Relaxed structures from a DFT study of Be on Al's site at the antiphase boundary on (110) in AlAs (F-43m)

They can include metastable forms and reference structures, such as a clean host or a free molecule. Learned potentials proposed many of the starting structures, and made any amorphous part.

A guest at one site (Al107As108Be, charge -1), relaxed in r2SCAN:
216
Lattice="0 11.3577 0 -12.0466 0 0 0 0 36.3408" pbc="T T T"
Al -10.041 3.048 0.933
Al -2.006 3.048 0.934
Al -6.023 3.057 0.93
As -8.035 4.473 0.908
As -4.012 4.473 0.908
As 0 4.471 0.905
Al -10.043 8.729 0.931
Al -6.024 8.726 0.929
Al -2.004 8.729 0.931
As -8.031 10.146 0.904
As -4.016 10.146 0.904
As 0 10.151 0.921
Al -8.037 0.217 2.91
Al -4.01 0.217 2.91
As -10.046 1.628 2.941
As -6.024 1.631 2.937
As -2.001 1.628 2.941
Al -8.044 5.894 2.921
Al -4.003 5.893 2.921
Al 0 5.891 2.916
As -6.024 7.3 2.941
Al 0 0.19 2.959
As -10.048 7.322 2.952
As -2 7.322 2.952
As -8.046 4.461 4.897
As -4.001 4.461 4.898
As 0 4.463 4.893
Al -6.023 8.759 4.942
As -8.034 10.153 4.89
As -4.012 10.153 4.89
Al -10.051 3.029 4.99
Al -1.996 3.029 4.99
Al -6.024 3.077 4.95
Al -10.079 8.793 4.957
Al -1.967 8.793 4.957
As 0 10.241 5.017
Be -0.001 0.132 6.931
As -10.163 1.439 6.896
As -1.886 1.439 6.896
As -6.024 1.526 6.894
As -10.04 7.23 6.896
As -6.023 7.216 6.895
As -2.006 7.231 6.896
Al -8.076 0.102 6.983
Al -3.973 0.102 6.983
Al -8.039 5.766 6.986
Al -4.007 5.767 6.986
Al 0 5.765 6.986
Al -0.001 10.012 8.753
Al -8.048 4.156 8.947
Al -3.998 4.156 8.947
Al -8.046 9.85 8.948
Al -4.002 9.85 8.948
As -10.047 2.687 9.021
As -6.023 2.719 9.046
As -1.999 2.687 9.021
Al 0 4.157 8.954
As -10.085 8.439 9.039
As -1.963 8.438 9.039
As -6.024 8.403 9.051
Al -10.057 1.182 10.993
Al -6.023 1.181 11.001
Al -1.99 1.182 10.993
As -8.043 5.46 11.046
As -4.005 5.46 11.046
Al -10.048 6.883 10.978
Al -6.024 6.854 10.994
Al -1.999 6.882 10.979
As 0 11.118 11.007
As 0 5.461 11.051
As -8.036 11.141 11.055
As -4.011 11.141 11.055
As -10.041 2.626 13.01
As -6.024 2.632 13.01
As -2.006 2.626 13.01
Al -8.036 4.047 13.036
Al -4.011 4.047 13.036
Al 0 4.047 13.039
As -10.041 8.306 13.008
As -6.024 8.301 13.009
As -2.006 8.306 13.008
Al -8.033 9.722 13.037
Al -4.014 9.722 13.037
Al 0 9.732 13.011
Al -10.041 1.207 15.022
Al -6.024 1.209 15.023
Al -2.006 1.207 15.022
As -8.033 5.467 15.046
As -4.014 5.467 15.046
As 0 5.468 15.049
Al -10.04 6.889 15.022
Al -6.023 6.886 15.024
Al -2.007 6.889 15.022
As -8.031 11.145 15.047
As -4.016 11.145 15.046
As 0 11.143 15.035
As -10.039 2.624 17.049
As -6.024 2.625 17.05
As -2.008 2.624 17.049
Al -8.032 4.047 17.042
Al -4.015 4.047 17.042
Al 0 4.047 17.043
As -10.039 8.305 17.049
As -6.024 8.304 17.049
As -2.008 8.305 17.049
Al -8.031 9.727 17.043
Al -4.016 9.727 17.043
Al 0 9.728 17.036
As 0 11.143 19.05
Al -10.039 1.207 19.062
Al -6.024 1.207 19.062
Al -2.008 1.207 19.062
As -8.032 5.465 19.052
As -4.015 5.465 19.052
As 0 5.465 19.053
Al -10.039 6.887 19.061
Al -6.024 6.886 19.062
Al -2.008 6.887 19.061
As -8.031 11.144 19.053
As -4.016 11.144 19.053
Al -8.032 4.044 21.05
Al -4.015 4.044 21.05
Al 0 9.723 21.048
As -10.039 2.624 21.089
As -6.024 2.625 21.09
As -2.008 2.624 21.089
Al 0 4.044 21.05
As -10.039 8.303 21.089
As -6.024 8.303 21.089
As -2.008 8.303 21.089
Al -8.031 9.722 21.05
Al -4.016 9.722 21.05
As -8.031 5.455 23.049
As -4.016 5.455 23.049
As 0 5.455 23.049
As -8.031 11.134 23.049
As -4.016 11.134 23.049
As 0 11.133 23.048
Al -10.039 1.183 23.095
Al -6.024 1.184 23.095
Al -2.008 1.183 23.095
Al -10.039 6.863 23.094
Al -6.024 6.862 23.095
Al -2.008 6.863 23.094
As -10.039 2.713 25.063
As -6.024 2.714 25.063
As -2.008 2.713 25.063
As -10.039 8.392 25.063
As -6.024 8.392 25.063
As -2.008 8.392 25.063
Al -8.031 4.176 25.154
Al -4.016 4.176 25.154
Al 0 4.176 25.154
Al -8.031 9.855 25.154
Al -4.016 9.855 25.154
Al 0 9.855 25.154
Al -8.031 0.08 27.141
Al -4.016 0.08 27.141
Al 0 0.08 27.141
Al -8.032 5.759 27.141
Al -4.016 5.759 27.141
Al 0 5.759 27.14
As -10.039 1.542 27.231
As -6.024 1.543 27.231
As -2.008 1.542 27.231
As -10.039 7.221 27.231
As -6.024 7.221 27.23
As -2.008 7.221 27.231
Al -10.039 3.073 29.2
Al -6.024 3.073 29.2
Al -2.008 3.073 29.2
As -8.032 4.48 29.245
As -4.016 4.48 29.245
As 0 4.48 29.244
Al -10.039 8.752 29.201
Al -6.024 8.751 29.2
Al -2.008 8.752 29.201
As -8.031 10.159 29.244
As -4.016 10.159 29.244
As 0 10.159 29.246
Al -8.031 0.213 31.244
Al -4.016 0.213 31.244
Al 0 0.212 31.247
As -10.039 1.632 31.204
As -6.024 1.632 31.204
As -2.008 1.632 31.204
Al -8.032 5.892 31.245
Al -4.015 5.892 31.245
Al 0 5.892 31.245
As -10.039 7.311 31.205
As -6.024 7.311 31.204
As -2.008 7.311 31.205
Al -10.04 3.049 33.234
Al -2.008 3.049 33.234
Al -6.024 3.05 33.233
As -8.032 4.47 33.241
As -4.015 4.47 33.242
As 0 4.47 33.24
Al -10.04 8.73 33.234
Al -6.024 8.729 33.232
Al -2.007 8.73 33.234
As -8.031 10.15 33.241
As -4.016 10.15 33.241
As 0 10.151 33.246
As -10.039 1.632 35.245
As -6.024 1.635 35.245
As -2.008 1.632 35.245
As -10.04 7.312 35.244
As -6.024 7.31 35.243
As -2.007 7.312 35.244
Al -8.031 0.21 35.252
Al -4.016 0.21 35.252
Al 0 0.208 35.262
Al -8.033 5.889 35.251
Al -4.014 5.889 35.251
Al 0 5.888 35.25

A guest at one site (Al107As108Be, charge -1), relaxed in r2SCAN:
216
Lattice="0 11.3577 0 -12.0466 0 0 0 0 36.3408" pbc="T T T"
Al -6.03 3.056 0.928
Al -2.002 3.056 0.928
As -12.041 4.47 0.908
As -8.038 4.47 0.908
As -4.016 4.471 0.903
Al -10.04 8.733 0.929
Al -6.035 8.734 0.935
Al -1.998 8.734 0.935
As -4.016 10.144 0.907
As -12.041 10.161 0.915
As -8.038 10.161 0.915
Al -10.039 3.033 0.983
Al -4.016 0.228 2.901
Al -12.003 0.258 2.912
Al -8.076 0.258 2.912
As -6.03 1.632 2.936
As -2.002 1.632 2.936
Al -12.036 5.857 2.946
Al -8.043 5.857 2.946
Al -4.016 5.897 2.908
As -10.04 7.302 2.932
As -6.037 7.296 2.937
As -1.996 7.296 2.937
As -10.04 1.713 3.053
Be -10.04 3.086 4.926
Al -6.074 3.104 4.931
Al -1.959 3.104 4.931
As -11.927 4.388 4.88
As -8.152 4.388 4.879
As -4.016 4.463 4.881
Al -10.04 8.756 4.928
Al -6.03 8.758 4.928
Al -2.003 8.758 4.928
As -8.033 10.163 4.881
As -4.016 10.156 4.881
As 0 10.163 4.881
As -10.04 1.642 6.758
As -6.033 1.54 6.881
As -1.999 1.54 6.882
Al -12.036 5.727 6.929
Al -8.043 5.727 6.929
As -10.039 7.21 6.883
As -6.035 7.207 6.876
As -1.997 7.207 6.876
Al -11.989 0.129 6.962
Al -8.09 0.13 6.962
Al -4.016 0.096 6.974
Al -4.016 5.764 6.966
Al -12.035 4.174 8.938
Al -8.044 4.174 8.938
Al -4.016 4.173 8.947
Al -4.016 9.848 8.941
Al -12.034 9.871 8.929
Al -8.045 9.871 8.929
As -10.039 2.7 8.998
As -6.028 2.718 9.043
As -2.005 2.718 9.043
As -10.04 8.392 9.042
As -6.036 8.4 9.031
As -1.996 8.4 9.031
Al -10.039 1.191 10.971
Al -6.025 1.182 10.996
Al -2.007 1.182 10.996
Al -10.039 6.862 10.998
Al -6.029 6.867 10.993
Al -2.003 6.867 10.993
As -8.032 5.456 11.051
As -4.016 5.465 11.052
As 0 5.456 11.051
As -8.033 11.135 11.052
As -4.016 11.132 11.052
As 0.001 11.135 11.052
As -10.04 2.622 13.001
As -6.023 2.625 13.012
As -2.009 2.625 13.012
Al -8.033 4.043 13.038
Al -4.016 4.046 13.039
Al 0.001 4.043 13.038
As -10.039 8.303 13.014
As -6.025 8.304 13.012
As -2.007 8.304 13.012
Al -8.033 9.724 13.04
Al -4.016 9.721 13.042
Al 0 9.724 13.04
Al -10.04 1.208 15.021
Al -6.024 1.207 15.027
Al -2.009 1.207 15.027
As -8.032 5.463 15.049
As -4.016 5.465 15.049
As 0 5.463 15.049
Al -10.039 6.885 15.028
Al -6.025 6.884 15.027
Al -2.007 6.884 15.027
As -8.032 11.145 15.049
As -4.016 11.144 15.05
As -0.001 11.145 15.049
As -10.039 2.623 17.049
Al -8.032 4.046 17.047
Al -4.016 4.046 17.047
Al 0 4.046 17.047
Al -8.032 9.726 17.047
Al -4.016 9.725 17.047
Al 0 9.726 17.047
As -6.024 2.623 17.052
As -2.009 2.623 17.052
As -10.039 8.302 17.052
As -6.024 8.302 17.052
As -2.008 8.302 17.052
Al -10.039 1.206 19.065
Al -6.024 1.206 19.067
Al -2.009 1.206 19.067
As -8.032 5.464 19.055
As -4.016 5.464 19.055
As 0 5.464 19.055
Al -10.039 6.885 19.067
Al -6.024 6.885 19.066
Al -2.008 6.885 19.066
As -8.032 11.143 19.055
As -4.016 11.142 19.055
As -0.001 11.143 19.055
As -10.039 2.623 21.091
As -6.024 2.623 21.092
As -2.008 2.623 21.092
Al -8.032 4.042 21.054
Al -4.016 4.043 21.055
Al -0.001 4.042 21.055
As -10.039 8.302 21.092
As -6.024 8.302 21.092
As -2.008 8.302 21.092
Al -8.032 9.722 21.055
Al -4.016 9.721 21.055
Al -0.001 9.722 21.055
Al -10.039 1.183 23.1
Al -6.024 1.183 23.099
Al -2.008 1.183 23.099
As -8.032 5.454 23.052
As -4.016 5.454 23.052
As -0.001 5.454 23.052
Al -10.039 6.862 23.099
Al -6.024 6.862 23.099
Al -2.008 6.862 23.099
As -8.032 11.133 23.052
As -4.016 11.133 23.052
As -0.001 11.133 23.052
As -10.04 2.713 25.068
As -6.024 2.713 25.066
As -2.008 2.713 25.066
As -10.04 8.392 25.066
As -6.024 8.392 25.067
As -2.008 8.392 25.067
Al -8.032 4.175 25.159
Al -4.016 4.175 25.158
Al -0.001 4.175 25.159
Al -8.032 9.854 25.158
Al -4.016 9.854 25.158
Al -0.001 9.854 25.158
Al -8.032 0.08 27.145
Al -4.016 0.08 27.145
Al -0.001 0.08 27.145
Al -8.032 5.759 27.145
Al -4.016 5.759 27.145
Al 0 5.759 27.145
As -10.04 1.542 27.235
As -6.024 1.542 27.234
As -2.008 1.542 27.234
As -10.04 7.221 27.234
As -6.024 7.221 27.234
As -2.008 7.221 27.234
Al -10.04 3.073 29.208
Al -6.024 3.073 29.205
Al -2.009 3.073 29.205
As -8.032 4.48 29.248
As -4.016 4.481 29.247
As -0.001 4.48 29.248
Al -10.04 8.752 29.205
Al -6.024 8.752 29.205
Al -2.008 8.752 29.205
As -8.032 10.16 29.248
As -4.016 10.159 29.247
As 0 10.16 29.248
Al -8.032 0.215 31.249
Al -4.016 0.214 31.248
Al 0 0.215 31.249
As -10.04 1.635 31.214
As -6.024 1.633 31.207
As -2.009 1.633 31.207
Al -8.032 5.891 31.249
Al -4.016 5.893 31.249
Al 0 5.891 31.249
As -10.04 7.311 31.206
As -6.025 7.311 31.207
As -2.008 7.311 31.207
Al -10.04 3.05 33.249
Al -6.024 3.052 33.237
Al -2.009 3.052 33.237
As -8.032 4.472 33.245
As -4.016 4.474 33.245
As -0.001 4.472 33.245
Al -10.04 8.73 33.235
Al -6.026 8.731 33.237
Al -2.007 8.731 33.237
As -4.016 10.149 33.242
As -8.033 10.152 33.244
As 0 10.152 33.244
As -6.024 1.632 35.245
As -2.008 1.632 35.245
As -10.04 7.313 35.244
As -6.028 7.315 35.248
As -2.005 7.315 35.248
Al -12.042 0.213 35.256
Al -8.037 0.213 35.256
Al -4.016 0.21 35.254
As -10.04 1.639 35.265
Al -12.045 5.888 35.259
Al -8.034 5.888 35.259
Al -4.016 5.896 35.255

A guest at one site (Al107As108Be, charge -1), relaxed in r2SCAN:
216
Lattice="0 11.3577 0 -12.0466 0 0 0 0 36.3408" pbc="T T T"
Al -6.023 3.061 0.923
As -8.045 4.46 0.903
As -4.001 4.46 0.903
As 0 4.464 0.897
Al -6.023 8.747 0.918
Al -10.085 8.78 0.928
Al -1.962 8.78 0.928
As -8.036 10.153 0.903
As -4.01 10.153 0.903
Al -10.051 3.018 0.961
Al -1.995 3.018 0.961
As 0 10.24 1.019
Al -8.078 0.25 2.89
Al -3.969 0.25 2.89
Be 0 0.222 2.885
As -10.158 1.544 2.922
As -1.889 1.544 2.922
As -6.023 1.622 2.923
Al -8.039 5.901 2.89
Al -4.007 5.901 2.89
Al 0 5.9 2.889
As -10.042 7.321 2.926
As -6.023 7.309 2.925
As -2.005 7.321 2.926
As 0 10.255 4.746
Al -10.052 3.038 4.87
Al -1.994 3.037 4.87
Al -6.023 3.08 4.909
As -8.045 4.465 4.868
As -4.001 4.465 4.868
As 0 4.472 4.873
Al -10.088 8.804 4.905
Al -6.023 8.766 4.917
Al -1.958 8.804 4.906
As -8.036 10.159 4.868
As -4.01 10.159 4.868
Al 0 0.051 6.907
As -10.047 1.536 6.871
As -6.023 1.541 6.878
As -1.999 1.536 6.871
As -10.047 7.238 6.865
As -6.024 7.213 6.874
As -2 7.237 6.865
Al -8.037 0.084 6.961
Al -4.01 0.084 6.961
Al -8.046 5.765 6.956
Al -4.001 5.765 6.955
Al 0 5.765 6.961
Al -8.038 4.177 8.941
Al -4.009 4.177 8.941
Al 0 4.174 8.943
Al -8.032 9.852 8.943
Al -4.015 9.852 8.943
Al 0 9.856 8.923
As -10.041 2.71 9.036
As -6.023 2.721 9.039
As -2.006 2.71 9.036
As -10.041 8.392 9.041
As -6.023 8.389 9.039
As -2.005 8.392 9.041
Al -10.04 1.182 10.996
Al -6.023 1.185 10.997
Al -2.007 1.182 10.996
Al -10.04 6.86 10.998
Al -6.023 6.859 10.999
Al -2.007 6.86 10.998
As 0 11.131 11.043
As -8.032 5.453 11.055
As -4.015 5.453 11.055
As 0 5.453 11.056
As -8.03 11.134 11.054
As -4.016 11.134 11.054
As -10.039 2.62 13.014
As -6.023 2.622 13.015
As -2.008 2.62 13.014
Al -8.032 4.04 13.045
Al -4.015 4.04 13.044
Al 0 4.04 13.045
As -10.039 8.301 13.013
As -6.023 8.3 13.014
As -2.008 8.301 13.013
Al -8.031 9.72 13.044
Al -4.016 9.72 13.044
Al 0 9.722 13.037
Al -10.039 1.203 15.031
Al -6.023 1.203 15.032
Al -2.008 1.203 15.031
Al -10.039 6.883 15.031
Al -6.023 6.882 15.031
Al -2.007 6.883 15.031
As 0 11.14 15.048
As -8.032 5.462 15.051
As -4.015 5.462 15.051
As 0 5.462 15.052
As -8.031 11.14 15.052
As -4.016 11.14 15.052
Al 0 9.723 17.049
As -10.039 2.621 17.054
As -6.023 2.621 17.055
As -2.008 2.621 17.054
Al -8.031 4.044 17.051
Al -4.015 4.044 17.051
Al 0 4.044 17.051
As -10.039 8.3 17.054
As -6.023 8.299 17.055
As -2.008 8.3 17.054
Al -8.031 9.722 17.051
Al -4.016 9.722 17.051
Al -10.039 1.204 19.071
Al -6.023 1.204 19.071
Al -2.008 1.204 19.071
As -8.031 5.462 19.058
As -4.015 5.462 19.058
As 0 5.462 19.058
Al -10.039 6.883 19.071
Al -6.023 6.882 19.071
Al -2.008 6.883 19.071
As -8.031 11.141 19.058
As -4.016 11.141 19.058
As 0 11.14 19.057
As -10.039 2.621 21.095
As -6.023 2.622 21.095
As -2.008 2.621 21.095
Al -8.031 4.041 21.059
Al -4.015 4.041 21.059
Al 0 4.041 21.059
As -10.039 8.301 21.095
As -6.023 8.3 21.095
As -2.008 8.301 21.095
Al -8.031 9.72 21.059
Al -4.016 9.72 21.059
Al 0 9.72 21.059
Al -10.039 1.182 23.104
Al -6.023 1.182 23.104
Al -2.008 1.182 23.104
As -8.031 5.453 23.054
As -4.015 5.453 23.054
As 0 5.453 23.054
Al -10.039 6.861 23.104
Al -6.023 6.861 23.104
Al -2.008 6.861 23.104
As -8.031 11.132 23.054
As -4.016 11.132 23.054
As 0 11.132 23.055
As -10.039 2.713 25.069
As -6.023 2.713 25.069
As -2.008 2.713 25.069
As -10.039 8.392 25.069
As -6.023 8.391 25.069
As -2.008 8.392 25.069
Al -8.031 4.175 25.163
Al -4.015 4.175 25.163
Al 0 4.175 25.162
Al -8.031 9.854 25.162
Al -4.016 9.854 25.162
Al 0 9.854 25.164
Al -8.031 0.081 27.148
Al -4.016 0.081 27.148
Al -8.032 5.76 27.149
Al -4.015 5.76 27.149
Al 0 5.76 27.148
Al 0 0.08 27.152
As -10.039 1.542 27.237
As -6.023 1.543 27.237
As -2.008 1.543 27.237
As -10.039 7.222 27.237
As -6.023 7.221 27.237
As -2.008 7.222 27.237
Al -10.039 3.073 29.21
Al -6.023 3.075 29.209
Al -2.007 3.074 29.21
As 0 4.481 29.249
Al -10.04 8.755 29.209
Al -6.023 8.754 29.208
Al -2.007 8.755 29.209
As -8.032 4.482 29.25
As -4.015 4.482 29.25
As -8.031 10.162 29.25
As -4.016 10.162 29.25
As 0 10.163 29.256
As -10.039 1.635 31.211
As -6.023 1.637 31.21
As -2.008 1.635 31.211
As -10.04 7.314 31.209
As -6.023 7.313 31.208
As -2.007 7.314 31.209
Al -8.031 0.216 31.253
Al -4.016 0.217 31.253
Al 0 0.215 31.264
Al -8.033 5.896 31.252
Al -4.014 5.896 31.252
Al 0 5.895 31.251
Al -10.041 3.052 33.244
Al -6.023 3.06 33.24
Al -2.006 3.052 33.244
As -8.034 4.477 33.247
As -4.012 4.477 33.247
As 0 4.475 33.244
Al -10.044 8.734 33.241
Al -6.023 8.732 33.239
Al -2.003 8.734 33.241
As -8.031 10.151 33.244
As -4.015 10.151 33.244
As 0 10.157 33.262
As -10.045 1.634 35.247
As -6.023 1.636 35.243
As -2.001 1.634 35.247
As -6.023 7.309 35.247
Al -8.037 0.218 35.253
Al -4.01 0.218 35.253
Al 0 0.193 35.304
Al -8.042 5.897 35.259
Al -4.005 5.897 35.259
Al 0 5.896 35.254
As -10.046 7.327 35.256
As -2.001 7.327 35.256

A guest at one site (Al107As108Be, charge -1), relaxed in r2SCAN:
216
Lattice="0 11.3577 0 -12.0466 0 0 0 0 36.3408" pbc="T T T"
Be -10.039 3.063 0.902
Al -6.072 3.089 0.905
Al -1.96 3.089 0.905
As -11.928 4.386 0.89
As -8.151 4.386 0.89
As -4.016 4.462 0.89
Al -10.039 8.738 0.905
Al -6.031 8.74 0.905
Al -2.001 8.741 0.905
As -12.045 10.161 0.89
As -8.034 10.161 0.89
As -4.016 10.151 0.89
As -10.039 1.721 2.795
Al -12.034 5.859 2.833
Al -8.044 5.86 2.833
Al -4.016 0.231 2.878
Al -12.001 0.263 2.868
Al -8.077 0.263 2.868
As -6.03 1.635 2.912
As -2.002 1.635 2.912
Al -4.016 5.902 2.871
As -10.039 7.304 2.917
As -6.038 7.299 2.911
As -1.994 7.299 2.911
Al -10.039 3.056 4.853
Al -6.03 3.081 4.905
Al -2.002 3.08 4.905
As -12.041 4.482 4.865
As -8.037 4.482 4.864
As -4.016 4.482 4.869
Al -10.039 8.758 4.904
Al -6.035 8.759 4.899
Al -1.997 8.758 4.899
As -12.041 10.173 4.855
As -8.038 10.173 4.855
As -4.016 10.154 4.864
As -10.039 1.545 6.859
As -6.025 1.541 6.876
As -2.007 1.541 6.876
As -10.039 7.223 6.877
As -6.027 7.225 6.874
As -2.005 7.224 6.874
Al -12.042 0.081 6.96
Al -8.037 0.081 6.96
Al -4.016 0.08 6.962
Al -12.045 5.759 6.958
Al -8.034 5.759 6.958
Al -4.016 5.766 6.962
Al -8.032 4.174 8.944
Al -4.016 4.176 8.945
Al 0.001 4.175 8.944
Al -8.032 9.855 8.946
Al -4.016 9.853 8.947
Al 0 9.855 8.946
As -10.039 2.711 9.032
As -6.023 2.713 9.042
As -2.009 2.713 9.042
As -10.039 8.392 9.045
As -6.025 8.393 9.043
As -2.007 8.393 9.043
Al -10.039 1.184 10.997
Al -6.024 1.183 11.003
Al -2.008 1.183 11.003
Al -10.039 6.86 11.004
Al -6.025 6.86 11.003
Al -2.007 6.86 11.003
As -8.032 5.452 11.057
As -4.016 5.454 11.058
As 0 5.452 11.057
As -8.032 11.134 11.058
As -4.016 11.133 11.058
As 0 11.134 11.058
As -10.039 2.621 13.015
As -6.024 2.621 13.018
As -2.008 2.621 13.018
Al -8.032 4.04 13.049
Al -4.016 4.041 13.049
Al 0 4.04 13.049
As -10.039 8.3 13.018
As -6.024 8.3 13.017
As -2.008 8.3 13.017
Al -8.032 9.72 13.048
Al -4.016 9.719 13.049
Al 0 9.72 13.048
Al -10.039 1.204 15.035
Al -6.024 1.203 15.036
Al -2.008 1.203 15.036
Al -10.039 6.882 15.036
Al -6.024 6.882 15.036
Al -2.008 6.882 15.036
As -8.032 5.462 15.055
As -4.016 5.462 15.055
As 0 5.462 15.055
As -8.032 11.141 15.055
As -4.016 11.14 15.055
As 0 11.141 15.055
As -10.039 2.62 17.057
As -6.024 2.621 17.058
As -2.008 2.621 17.058
Al -8.032 4.044 17.056
Al -4.016 4.044 17.056
Al 0 4.044 17.056
As -10.039 8.299 17.058
As -6.024 8.299 17.058
As -2.008 8.299 17.058
Al -8.032 9.723 17.056
Al -4.016 9.722 17.056
Al 0 9.723 17.056
Al -10.039 1.204 19.075
Al -6.024 1.204 19.076
Al -2.008 1.204 19.076
As -8.032 5.462 19.061
As -4.016 5.462 19.061
As 0 5.462 19.061
Al -10.039 6.882 19.075
Al -6.024 6.882 19.076
Al -2.008 6.882 19.076
As -8.032 11.141 19.061
As -4.016 11.14 19.061
As 0 11.141 19.061
As -10.039 2.621 21.098
As -6.024 2.621 21.098
As -2.008 2.621 21.098
Al -8.032 4.041 21.063
Al -4.016 4.041 21.063
Al 0 4.041 21.063
As -10.039 8.3 21.098
As -6.024 8.3 21.098
As -2.008 8.3 21.098
Al -8.032 9.72 21.063
Al -4.016 9.719 21.063
Al 0 9.72 21.063
Al -10.039 1.182 23.11
Al -6.024 1.182 23.108
Al -2.008 1.182 23.108
As -8.032 5.453 23.058
As -4.016 5.454 23.057
As 0 5.453 23.058
Al -10.039 6.861 23.109
Al -6.024 6.861 23.109
Al -2.008 6.861 23.109
As -8.032 11.132 23.057
As -4.016 11.132 23.057
As 0 11.132 23.057
As -10.039 2.712 25.075
As -6.024 2.713 25.072
As -2.008 2.713 25.072
As -10.039 8.392 25.072
As -6.024 8.392 25.073
As -2.008 8.392 25.073
Al -8.032 4.175 25.167
Al -4.016 4.175 25.166
Al 0 4.175 25.167
Al -8.032 9.854 25.167
Al -4.016 9.854 25.167
Al 0 9.854 25.167
Al -8.032 0.082 27.153
Al -4.016 0.081 27.152
Al 0 0.082 27.153
As -10.039 1.544 27.245
As -6.024 1.544 27.24
As -2.008 1.544 27.24
Al -8.032 5.759 27.153
Al -4.016 5.76 27.152
Al 0 5.759 27.153
As -10.039 7.221 27.239
As -6.024 7.221 27.24
As -2.008 7.221 27.24
Al -10.039 3.074 29.224
Al -6.024 3.076 29.213
Al -2.008 3.076 29.213
Al -10.039 8.754 29.211
Al -6.025 8.755 29.212
Al -2.007 8.755 29.212
As -8.032 4.483 29.254
As -4.016 4.485 29.254
As 0 4.483 29.254
As -8.032 10.162 29.253
As -4.016 10.16 29.252
As 0 10.162 29.253
As -10.039 1.64 31.227
As -6.024 1.633 31.21
As -2.008 1.633 31.21
As -10.039 7.315 31.21
As -6.027 7.317 31.213
As -2.005 7.317 31.213
Al -12.042 0.218 31.256
Al -8.036 0.218 31.256
Al -4.016 0.215 31.254
Al -12.045 5.894 31.259
Al -8.033 5.894 31.259
Al -4.016 5.902 31.255
Al -6.03 3.059 33.238
Al -2.002 3.059 33.238
As -12.041 4.473 33.247
As -8.038 4.473 33.247
As -4.016 4.474 33.243
Al -10.039 8.737 33.239
Al -6.035 8.738 33.245
Al -1.997 8.738 33.245
As -4.016 10.147 33.247
Al -10.039 3.034 33.289
As -12.041 10.165 33.255
As -8.038 10.165 33.255
Al -4.016 0.229 35.243
As -6.029 1.637 35.242
As -2.002 1.637 35.242
Al -4.016 5.9 35.249
As -10.039 7.306 35.238
As -6.037 7.302 35.243
As -1.995 7.302 35.243
Al -12.001 0.26 35.252
Al -8.078 0.261 35.252
Al -12.035 5.858 35.287
Al -8.043 5.858 35.287
As -10.039 1.722 35.356
